Relaxed surfaces of SrHf5N24Sc18 (I4/mmm)

Miller indices refer to the conventional cell with roughly a = 6.4 Å, c = 27.2 Å. A slab's termination, or an adsorbate's site, needn't be the most stable one. Unless it was free, the lattice is the bulk crystal's, which may come from another functional.

A (001) slab with Hf11N32Sc16Sr3 beyond the crystal's formula (Hf26N104Sc70Sr6), relaxed in r2SCAN:
206
Lattice="9.0687 0 0 0 9.0687 0 0 0 42.5698" pbc="T T F"
Sr 0.01 0 6.933
Sr 4.559 4.534 7.03
N 6.656 0 7.463
N 2.398 0 7.713
N 2.156 4.534 7.748
N 6.929 4.534 7.701
N 4.529 2.16 7.793
N 0.012 2.355 7.767
N 0.012 6.713 7.767
N 4.529 6.909 7.793
Hf 6.798 2.191 7.905
Hf 2.272 2.261 7.904
Hf 9.052 4.534 7.945
Hf 2.272 6.807 7.904
Hf 6.798 6.878 7.905
Hf 4.564 0 7.967
N 2.268 2.275 9.918
N 6.785 2.364 9.889
N 6.785 6.705 9.889
N 2.268 6.794 9.918
N 4.436 0 10.017
Sc 9.005 2.084 10.026
Sc 4.569 2.316 10.046
Sc 6.726 4.534 10.034
N 9.067 4.534 9.997
Sc 4.569 6.752 10.046
Sc 9.005 6.984 10.026
N 0.15 0 10.142
Sc 2.22 0 10.067
Sc 2.339 4.534 10.054
N 4.523 4.534 10.106
Hf 4.599 0 12.211
N 4.546 2.229 12.235
N 9.054 2.289 12.227
N 2.229 4.534 12.232
N 6.836 4.534 12.233
Hf 9.05 4.534 12.226
N 4.546 6.84 12.235
N 9.054 6.78 12.227
N 2.314 0 12.263
Sc 9.02 0 12.256
Sc 6.802 2.208 12.267
Sc 2.266 2.255 12.295
Sc 4.546 4.534 12.281
Sc 2.266 6.814 12.295
Sc 6.802 6.861 12.267
N 6.759 0 12.385
N 9.066 4.534 14.439
N 0.006 0 14.54
Sc 2.274 0 14.479
N 4.528 0 14.469
Sc 6.796 0 14.518
N 2.266 2.269 14.484
Sc 4.539 2.26 14.496
N 6.802 2.276 14.495
Sc 9.063 2.265 14.494
Sc 2.263 4.534 14.485
N 4.534 4.534 14.52
Sc 6.805 4.534 14.483
N 2.266 6.8 14.484
Sc 4.539 6.808 14.496
N 6.802 6.793 14.495
Sc 9.063 6.803 14.494
Hf 0.005 0 16.734
N 2.231 0 16.743
Sc 4.529 0 16.712
N 0.001 2.233 16.737
Sc 2.267 2.268 16.714
N 4.533 2.305 16.739
Sc 6.802 2.271 16.722
Sc 0 4.534 16.706
N 2.302 4.534 16.737
Hf 4.533 4.534 16.726
N 6.765 4.534 16.739
N 0.001 6.835 16.737
Sc 2.267 6.8 16.714
N 4.533 6.764 16.739
Sc 6.802 6.798 16.722
N 6.84 0 16.757
N 4.532 0 18.84
N 0 4.534 18.837
Sc 2.253 4.534 18.948
N 0.001 0 18.988
Sc 2.281 0 18.954
Sc 6.788 0 18.957
Sc 0.001 2.282 18.953
Sc 4.533 2.255 18.952
N 4.534 4.534 18.987
Sc 6.815 4.534 18.951
Sc 0.001 6.787 18.953
Sc 4.533 6.813 18.952
N 2.267 2.268 19.052
N 6.801 2.269 19.053
N 2.267 6.8 19.052
N 6.801 6.8 19.053
Hf 0 0 21.285
N 2.138 0 21.284
Sr 4.534 0 21.285
N 6.931 0 21.286
N 0 2.138 21.285
Hf 2.267 2.268 21.285
Hf 6.801 2.268 21.285
N 4.534 2.397 21.285
Sr 0 4.534 21.285
N 2.397 4.534 21.285
Hf 4.534 4.534 21.285
N 6.672 4.534 21.285
N 4.534 6.672 21.285
Hf 2.267 6.8 21.285
Hf 6.801 6.8 21.285
N 0 6.93 21.285
N 2.267 2.269 23.516
N 6.802 2.268 23.517
N 2.267 6.8 23.516
N 6.802 6.8 23.517
Sc 2.281 0 23.613
Sc 6.787 0 23.616
N 9.067 0 23.582
Sc -0.001 2.282 23.617
Sc 4.535 2.255 23.618
Sc 2.254 4.534 23.619
N 4.535 4.534 23.582
Sc 6.815 4.534 23.622
Sc -0.001 6.787 23.617
Sc 4.535 6.813 23.618
N 4.536 0 23.73
N 0 4.534 23.733
N 2.228 0 25.813
N 6.838 0 25.826
Hf 9.064 0 25.836
N 9.067 2.233 25.833
Sc 2.267 2.271 25.848
N 4.535 2.305 25.831
N 2.303 4.534 25.831
Hf 4.536 4.534 25.844
N 6.767 4.534 25.833
Sc 2.267 6.798 25.848
N 4.535 6.764 25.831
N 9.067 6.835 25.833
Sc 4.539 0 25.857
Sc 6.802 2.268 25.856
Sc 0 4.534 25.864
Sc 6.802 6.8 25.856
N 9.063 0 28.03
N 4.534 4.534 28.05
Sc 2.273 0 28.052
N 4.541 0 28.101
Sc 6.794 0 28.091
Sc 0.005 2.265 28.075
N 2.267 2.276 28.075
Sc 4.53 2.26 28.074
N 6.802 2.269 28.086
N 0.002 4.534 28.131
Sc 2.264 4.534 28.086
Sc 6.806 4.534 28.085
Sc 0.005 6.803 28.075
N 2.267 6.793 28.075
Sc 4.53 6.808 28.074
N 6.802 6.8 28.086
N 2.31 0 30.185
Sc 0.049 0 30.314
N 6.754 0 30.307
Sc 2.266 2.208 30.303
N 4.522 2.229 30.335
N 0.015 2.289 30.343
Sc 6.803 2.255 30.275
Hf 0.018 4.534 30.344
N 2.233 4.534 30.337
Sc 4.523 4.534 30.289
N 6.84 4.534 30.338
N 0.015 6.78 30.343
N 4.522 6.84 30.335
Sc 6.803 6.814 30.275
Sc 2.266 6.861 30.303
Hf 4.47 0 30.359
N 8.919 0 32.428
Sc 6.848 0 32.503
Sc 0.064 2.084 32.543
Sc 4.5 2.316 32.524
Sc 2.343 4.534 32.536
N 4.546 4.534 32.463
Sc 6.729 4.534 32.516
Sc 4.5 6.752 32.524
Sc 0.064 6.984 32.543
N 4.633 0 32.553
N 0.002 4.534 32.573
N 6.8 2.275 32.652
N 2.284 2.364 32.681
N 2.284 6.705 32.681
N 6.8 6.794 32.652
Hf 4.505 0 34.603
Hf 0.017 4.534 34.625
Hf 2.271 2.191 34.665
Hf 6.797 2.261 34.666
Hf 6.797 6.807 34.666
Hf 2.271 6.878 34.665
N 4.539 2.16 34.776
N 9.057 2.355 34.803
N 6.912 4.534 34.821
N 9.057 6.713 34.803
N 4.539 6.909 34.776
N 6.671 0 34.857
N 2.139 4.534 34.869
N 2.413 0 35.107
Sr 4.51 4.534 35.54
Sr 9.059 0 35.637

A (001) slab with Hf2N20Sc18 beyond the crystal's formula (Hf7N44Sc36Sr), relaxed in r2SCAN:
88
Lattice="6.4125 0 0 0 6.4125 0 0 0 38.103" pbc="T T F"
N 0 0 7.839
N 3.206 0 7.81
Sc 1.593 1.593 7.837
Sc 4.819 1.593 7.837
N 0 3.206 7.81
Sc 1.593 4.819 7.837
Sc 4.819 4.819 7.837
N 3.206 3.206 7.857
Sc 0 0 10.028
Sc 3.206 0 10.025
N 1.621 1.621 10.002
N 4.791 1.621 10.002
Sc 0 3.206 10.025
Hf 3.206 3.206 10.014
N 1.621 4.791 10.002
N 4.791 4.791 10.002
N 3.206 3.206 12.224
N 0 0 12.283
N 3.206 0 12.261
Sc 1.602 1.602 12.266
Sc 4.81 1.602 12.266
N 0 3.206 12.261
Sc 1.602 4.81 12.266
Sc 4.81 4.81 12.266
Hf 0 0 14.506
Sc 3.206 0 14.492
N 1.577 1.577 14.505
N 4.835 1.577 14.505
Sc 0 3.206 14.492
Sc 3.206 3.206 14.483
N 1.577 4.835 14.505
N 4.835 4.835 14.505
N 3.206 3.206 16.606
Sc 1.613 1.613 16.723
Sc 4.799 1.613 16.723
Sc 1.613 4.799 16.723
Sc 4.799 4.799 16.723
N 0 0 16.752
N 3.206 0 16.816
N 0 3.206 16.816
Hf 0 0 19.051
Hf 3.206 0 19.051
N 1.512 1.512 19.051
N 4.901 1.512 19.051
Hf 0 3.206 19.051
Sr 3.206 3.206 19.051
N 1.512 4.901 19.051
N 4.901 4.901 19.051
N 3.206 0 21.287
N 0 3.206 21.287
N 0 0 21.351
Sc 1.613 1.613 21.38
Sc 4.799 1.613 21.38
Sc 1.613 4.799 21.38
Sc 4.799 4.799 21.38
N 3.206 3.206 21.497
Hf 0 0 23.597
Sc 3.206 0 23.611
N 1.577 1.577 23.598
N 4.835 1.577 23.598
Sc 0 3.206 23.611
Sc 3.206 3.206 23.62
N 1.577 4.835 23.598
N 4.835 4.835 23.598
N 0 0 25.82
N 3.206 0 25.842
Sc 1.602 1.602 25.837
Sc 4.81 1.602 25.837
N 0 3.206 25.842
Sc 1.602 4.81 25.837
Sc 4.81 4.81 25.837
N 3.206 3.206 25.879
Sc 0 0 28.075
Sc 3.206 0 28.078
N 1.621 1.621 28.101
N 4.791 1.621 28.101
Sc 0 3.206 28.078
Hf 3.206 3.206 28.089
N 1.621 4.791 28.101
N 4.791 4.791 28.101
N 3.206 3.206 30.246
N 0 0 30.264
N 3.206 0 30.293
Sc 1.593 1.593 30.266
Sc 4.819 1.593 30.266
N 0 3.206 30.293
Sc 1.593 4.819 30.266
Sc 4.819 4.819 30.266
